Relaxed surfaces of TiO2 (P42/mnm)

Miller indices refer to the conventional cell with roughly a = 4.6 Å, c = 3.0 Å. A slab's termination, or an adsorbate's site, needn't be the most stable one. Unless it was free, the lattice is the bulk crystal's, which may come from another functional.

A (110) slab (20 O and 10 Ti atoms), relaxed in r2SCAN:
30
Lattice="2.9536 0 0 0 6.5009 0 0 0 30.2421" pbc="T T F"
O 0 0 7.345
Ti 1.477 0 8.409
O 1.477 2.033 8.453
O 1.477 4.468 8.453
Ti 0 3.25 8.774
O 0 0 9.891
O 0 3.25 10.58
Ti 0 0 11.749
O 1.477 1.302 11.853
Ti 1.477 3.25 11.942
O 1.477 5.199 11.853
O 0 3.25 13.129
O 0 0 13.846
Ti 1.477 0 15.121
O 1.477 2.004 15.121
Ti 0 3.25 15.121
O 1.477 4.497 15.121
O 0 0 16.396
O 0 3.25 17.113
Ti 1.477 3.25 18.301
O 1.477 1.302 18.389
O 1.477 5.199 18.389
Ti 0 0 18.493
O 0 3.25 19.662
O 0 0 20.351
Ti 0 3.25 21.468
Ti 1.477 0 21.834
O 1.477 2.033 21.789
O 1.477 4.468 21.789
O 0 0 22.897

A (100) slab (12 O and 6 Ti atoms), relaxed in r2SCAN:
18
Lattice="2.9536 0 0 0 4.5968 0 0 0 27.9883" pbc="T T F"
O 1.477 3.938 7.291
Ti 0 4.433 8.265
O 1.477 1.033 9.056
O 0 3.239 9.648
Ti 1.477 2.178 10.507
O 0 1.379 11.403
O 1.477 3.688 11.954
Ti 0 4.492 12.859
O 1.477 0.903 13.731
O 0 3.201 14.257
Ti 1.477 2.193 15.13
O 0 1.39 16.034
O 1.477 3.677 16.585
Ti 0 4.477 17.482
O 1.477 0.941 18.341
O 0 3.332 18.932
Ti 1.477 2.135 19.723
O 0 1.639 20.698

A (301) slab (32 O and 16 Ti atoms), relaxed in r2SCAN:
48
Lattice="4.5968 0 0 0 9.9823 0 0 0 24.4554" pbc="T T F"
O 0.608 4.229 7.206
O 1.69 9.221 7.206
O 3.525 1.287 7.256
O 3.37 6.278 7.256
Ti 4.557 2.666 7.871
Ti 2.338 7.657 7.871
Ti 2.466 0.391 8.427
Ti 4.429 5.382 8.427
O 1.352 1.938 8.771
O 0.946 6.929 8.771
O 3.539 3.706 8.94
O 3.356 8.697 8.94
O 3.365 1.248 10.105
O 1.352 4.542 10.089
O 3.53 6.239 10.105
O 0.946 9.533 10.089
Ti 2.3 2.87 10.375
Ti 4.595 7.861 10.375
Ti 0.044 0.521 11.35
Ti 2.254 5.512 11.35
O 0.991 2.19 11.526
O 1.307 7.181 11.526
O 3.231 3.834 11.645
O 3.664 8.825 11.645
O 0.933 4.789 12.811
O 1.365 9.781 12.811
O 3.606 1.442 12.929
O 3.289 6.433 12.929
Ti 4.553 3.111 13.106
Ti 2.343 8.103 13.106
Ti 2.297 0.762 14.08
Ti 0.001 5.753 14.08
O 1.231 2.384 14.351
O 3.65 4.081 14.366
O 1.067 7.375 14.351
O 3.245 9.072 14.366
O 1.24 4.917 15.516
O 1.058 9.909 15.516
O 3.244 1.694 15.685
O 3.651 6.685 15.685
Ti 2.131 3.241 16.028
Ti 0.168 8.232 16.028
Ti 0.04 0.966 16.584
Ti 2.259 5.957 16.584
O 1.072 2.345 17.2
O 2.906 4.394 17.249
O 1.226 7.336 17.2
O 3.989 9.385 17.249
